Relaxed crystal structures

LiCoGe2O6 (P1), relaxed in r2SCAN+U:
{"group": "P1", "cell": {"a": 5.498, "b": 6.531, "c": 6.575, "alpha": 79.85, "beta": 74.27, "gamma": 74.22}, "sites": [["Li", "1a", 0, 0, 0], ["Li", "1a", 0.4632, 0.4544, 0.5662], ["Co", "1a", 0.4656, 0.8162, 0.2043], ["Co", "1a", 0.9641, 0.6396, 0.3793], ["Ge", "1a", 0.4654, 0.3475, 0.0912], ["Ge", "1a", 0.4767, 0.9307, 0.6694], ["Ge", "1a", 0.9576, 0.5438, 0.9069], ["Ge", "1a", 0.9841, 0.1142, 0.4729], ["O", "1a", 0.0866, 0.9206, 0.2938], ["O", "1a", 0.1543, 0.0803, 0.6693], ["O", "1a", 0.2869, 0.4096, 0.8928], ["O", "1a", 0.3739, 0.5366, 0.2755], ["O", "1a", 0.4105, 0.8216, 0.9314], ["O", "1a", 0.4909, 0.0936, 0.2216], ["O", "1a", 0.5629, 0.7429, 0.4837], ["O", "1a", 0.6565, 0.1282, 0.6116], ["O", "1a", 0.7905, 0.3407, 0.9496], ["O", "1a", 0.8427, 0.7322, 0.0928], ["O", "1a", 0.948, 0.3719, 0.3414], ["O", "1a", 0.9825, 0.6753, 0.6525]]}
